Relaxed crystal structures

Ag2CdZn3Ga2S8 (P1), relaxed in r2SCAN+rVV10:
{"group": "P1", "cell": {"a": 6.399, "b": 6.648, "c": 7.881, "alpha": 90.13, "beta": 90.04, "gamma": 89.84}, "sites": [["Ag", "1a", 0, 0, 0], ["Ag", "1a", 0.4873, 0.3206, 0.5163], ["Cd", "1a", 0.9898, 0.501, 0.2609], ["Zn", "1a", 0.4879, 0.8419, 0.2563], ["Zn", "1a", 0.4859, 0.834, 0.7589], ["Zn", "1a", 0.9883, 0.5004, 0.7588], ["Ga", "1a", 0.4889, 0.345, 1.004], ["Ga", "1a", 0.984, 0.989, 0.5142], ["S", "1a", 0.3414, 0.9655, 0.5091], ["S", "1a", 0.3522, 0.5074, 0.7752], ["S", "1a", 0.3844, 0.505, 0.2446], ["S", "1a", 0.3902, 0.0131, 0.0064], ["S", "1a", 0.8434, 0.3525, 0.9941], ["S", "1a", 0.8511, 0.8564, 0.2725], ["S", "1a", 0.8515, 0.824, 0.7422], ["S", "1a", 0.8821, 0.3155, 0.5247]]}

Ag2CdZn3Ga2S8 (P-4), relaxed in r2SCAN+rVV10:
{"group": "P-4", "cell": {"a": 5.608, "c": 10.647}, "sites": [["Cd", "1a", 0, 0, 0], ["Zn", "1b", 0, 0, 0.5], ["Zn", "1c", 0.5, 0.5, 0], ["Zn", "1d", 0.5, 0.5, 0.5], ["Ag", "2g", 0, 0.5, 0.2555], ["Ga", "2g", 0, 0.5, 0.7439], ["S", "4h", 0.2834, 0.2451, 0.1298], ["S", "4h", 0.2302, 0.2673, 0.6171]]}
